Relaxed surfaces of MgHg2CuGaTe5 (C2)

Miller indices refer to the conventional cell with roughly a = 6.3 Å, b = 31.8 Å, c = 6.3 Å, beta = 90.1°. A slab's termination, or an adsorbate's site, needn't be the most stable one. Unless it was free, the lattice is the bulk crystal's, which may come from another functional.

A (010) slab (2 Cu, 2 Ga, 4 Hg, 2 Mg and 10 Te atoms), relaxed in r2SCAN with the first 10 atoms held:
20
Lattice="6.2944 0 0 0.0126 6.3078 0 0 0 30.2485" pbc="T T F"
Te 4.717 1.545 12.217
Te 1.59 4.762 12.217
Cu 3.147 0 13.646
Ga 0.006 3.154 13.64
Te 1.58 1.521 15.072
Te 4.727 4.787 15.072
Cu 0 0 16.47
Ga 3.153 3.154 16.515
Te 4.742 1.521 17.908
Te 1.565 4.787 17.908
Hg 0.006 3.154 8.688
Te 1.868 1.301 8.83
Te 4.439 5.007 8.83
Mg 0 0 10.511
Mg 3.153 3.154 10.548
Hg 0.006 3.154 19.637
Hg 3.147 0 19.708
Te 1.835 1.863 21.458
Te 4.472 4.445 21.458
Hg 0 0 21.676

A (10-1) slab (10 Cu, 10 Ga, 20 Hg, 10 Mg and 50 Te atoms), relaxed in r2SCAN:
100
Lattice="8.92 0 0 0 31.9601 0 0 0 23.3266" pbc="T T F"
Te 6.673 30.242 6.787
Te 2.238 30.336 6.828
Te 6.646 10.743 6.882
Te 2.245 10.764 6.861
Te 6.678 17.677 6.998
Te 2.187 4.499 7.088
Te 2.218 17.735 7.059
Te 2.216 23.21 7.07
Te 6.67 4.502 7.293
Te 6.693 23.252 7.263
Mg 8.878 31.56 7.649
Hg 8.902 12.125 7.654
Hg 4.447 12.203 7.725
Mg 4.494 31.608 7.66
Cu 8.868 18.684 7.846
Hg 0.106 24.736 7.823
Hg 4.346 24.705 7.831
Cu 0.035 5.564 7.886
Ga 4.329 5.599 7.934
Ga 4.478 18.747 7.857
Hg 2.22 28.593 9.023
Hg 2.202 9.346 9.278
Hg 6.715 9.309 9.293
Te 8.914 14.335 9.331
Mg 2.182 16.055 9.277
Mg 6.731 16.061 9.274
Hg 6.675 28.944 9.268
Te 0.075 1.702 9.425
Cu 2.247 3.271 9.353
Te 4.457 14.42 9.375
Cu 2.209 22.097 9.392
Te 4.518 27.003 9.36
Te 8.841 27.006 9.376
Te 4.422 1.715 9.484
Ga 6.721 3.092 9.518
Te 0.008 7.53 9.456
Te 0.058 20.584 9.515
Te 4.432 7.568 9.607
Ga 6.709 22.014 9.565
Te 4.389 20.62 9.65
Te 2.211 30.278 11.55
Te 2.246 4.59 11.594
Te 2.233 23.531 11.561
Mg 8.911 0.003 11.663
Te 6.655 4.59 11.732
Cu 4.451 6.001 11.663
Ga 8.911 6.088 11.663
Te 2.239 10.949 11.666
Te 6.662 10.949 11.661
Hg 4.451 12.719 11.663
Hg 8.911 12.669 11.663
Te 2.224 17.568 11.661
Te 6.677 17.568 11.665
Cu 4.451 18.991 11.663
Ga 8.911 19.054 11.663
Hg 4.451 25.335 11.663
Hg 8.911 25.302 11.663
Mg 4.451 31.926 11.663
Te 6.668 23.531 11.765
Te 6.69 30.278 11.777
Te 4.469 7.568 13.72
Te 4.512 20.62 13.676
Te 4.479 1.715 13.843
Ga 2.18 3.092 13.809
Te 8.843 20.584 13.812
Ga 2.192 22.014 13.761
Te 8.826 1.702 13.902
Te 8.893 7.53 13.871
Cu 6.692 22.097 13.935
Cu 6.654 3.271 13.973
Hg 2.186 9.309 14.033
Hg 6.699 9.346 14.049
Te 8.907 14.335 13.996
Te 4.444 14.42 13.952
Mg 6.719 16.055 14.05
Te 0.06 27.006 13.951
Te 4.383 27.003 13.967
Mg 2.17 16.061 14.052
Hg 2.226 28.944 14.058
Hg 6.681 28.593 14.303
Ga 4.572 5.599 15.393
Cu 8.866 5.564 15.441
Cu 0.033 18.684 15.48
Ga 4.423 18.747 15.47
Hg 4.555 24.705 15.495
Hg 8.795 24.736 15.504
Hg 4.454 12.203 15.601
Hg 8.919 12.125 15.672
Mg 0.023 31.56 15.677
Mg 4.407 31.608 15.666
Te 2.231 4.502 16.033
Te 2.208 23.252 16.063
Te 6.714 4.499 16.239
Te 2.223 17.677 16.328
Te 6.683 17.735 16.268
Te 6.685 23.21 16.257
Te 2.255 10.743 16.445
Te 6.656 10.764 16.465
Te 2.228 30.242 16.54
Te 6.663 30.336 16.499

A (010) slab (2 Cu, 2 Ga, 4 Hg, 2 Mg and 10 Te atoms), relaxed in r2SCAN with the first 10 atoms held:
20
Lattice="6.2944 0 0 0.0126 6.3078 0 0 0 30.2163" pbc="T T F"
Te 1.597 1.568 12.334
Te 4.71 4.74 12.334
Mg 0 0 13.963
Mg 3.153 3.154 13.997
Te 4.717 1.545 15.664
Te 1.59 4.762 15.664
Cu 3.147 0 17.093
Ga 0.006 3.154 17.087
Te 1.58 1.521 18.519
Te 4.727 4.787 18.519
Hg 0 0 8.597
Te 4.459 1.863 8.797
Te 1.848 4.445 8.797
Hg 3.147 0 10.544
Hg 0.006 3.154 10.596
Ga 3.153 3.154 19.942
Cu 0 0 20.027
Te 4.442 1.329 21.461
Te 1.865 4.979 21.461
Hg 0.006 3.154 21.758

A (101) slab (10 Cu, 10 Ga, 20 Hg, 10 Mg and 50 Te atoms), relaxed in r2SCAN:
100
Lattice="8.9022 0 0 0 31.9601 0 0 0 23.3146" pbc="T T F"
Te 6.685 26.86 6.824
Te 2.236 1.846 6.908
Te 6.667 7.255 6.929
Te 2.217 14.363 6.92
Te 6.7 14.38 6.932
Te 2.207 26.758 6.884
Te 2.24 7.218 6.989
Te 2.256 20.484 7.062
Te 6.673 1.782 7.249
Te 6.677 20.502 7.293
Hg 4.462 12.972 7.705
Hg 4.507 25.433 7.712
Hg 8.839 25.394 7.737
Mg 4.328 0.447 7.782
Mg 0.131 0.479 7.813
Cu 4.489 6.237 7.785
Ga 8.88 6.203 7.804
Hg 0.007 12.929 7.753
Ga 0.111 19.401 7.923
Cu 4.4 19.435 7.896
Hg 2.255 8.929 9.223
Hg 6.624 8.887 9.232
Hg 2.229 28.303 9.2
Hg 6.679 28.389 9.176
Cu 2.236 2.771 9.322
Te 4.453 10.726 9.327
Te 8.885 10.666 9.342
Mg 2.248 15.718 9.344
Mg 6.671 15.748 9.35
Cu 2.195 21.7 9.328
Te 0.032 30.142 9.329
Te 4.424 30.143 9.338
Te 4.331 23.279 9.432
Te 4.358 4.393 9.507
Te 4.446 17.445 9.469
Ga 6.631 21.922 9.513
Te 0.053 23.266 9.492
Ga 6.646 3.021 9.563
Te 0.082 4.356 9.63
Te 0.026 17.42 9.59
Te 2.212 1.433 11.58
Te 2.203 20.413 11.588
Te 6.664 26.854 11.628
Te 6.69 1.433 11.734
Cu 0 5.948 11.657
Ga 4.451 5.928 11.657
Te 2.196 7.372 11.65
Te 6.706 7.372 11.664
Hg 0 12.284 11.657
Hg 4.451 12.354 11.657
Te 2.201 14.116 11.661
Te 6.701 14.116 11.653
Ga 4.451 18.91 11.657
Cu 0 18.999 11.657
Te 6.7 20.413 11.727
Hg 0 25.133 11.657
Hg 4.451 25.08 11.657
Te 2.238 26.854 11.687
Mg 0 31.649 11.657
Mg 4.451 31.676 11.657
Te 8.82 4.356 13.684
Te 8.876 17.42 13.725
Ga 2.257 3.021 13.751
Te 4.544 4.393 13.808
Te 4.456 17.445 13.845
Ga 2.271 21.922 13.802
Te 8.85 23.266 13.823
Te 4.571 23.279 13.883
Cu 6.666 2.771 13.993
Te 0.017 10.666 13.972
Te 4.449 10.726 13.988
Mg 2.232 15.748 13.965
Mg 6.654 15.718 13.971
Cu 6.707 21.7 13.987
Te 4.478 30.143 13.976
Te 8.87 30.142 13.986
Hg 2.278 8.887 14.083
Hg 6.647 8.929 14.092
Hg 6.673 28.303 14.115
Hg 2.223 28.389 14.139
Cu 4.503 19.435 15.419
Ga 8.791 19.401 15.392
Mg 4.574 0.447 15.533
Mg 8.771 0.479 15.501
Ga 0.023 6.203 15.51
Cu 4.413 6.237 15.53
Hg 8.896 12.929 15.561
Hg 4.44 12.972 15.61
Hg 0.063 25.394 15.578
Hg 4.395 25.433 15.603
Te 2.225 20.502 16.022
Te 2.229 1.782 16.065
Te 6.662 7.218 16.326
Te 6.646 20.484 16.253
Te 6.667 1.846 16.407
Te 2.235 7.255 16.385
Te 2.202 14.38 16.382
Te 6.685 14.363 16.395
Te 6.695 26.758 16.43
Te 2.217 26.86 16.49
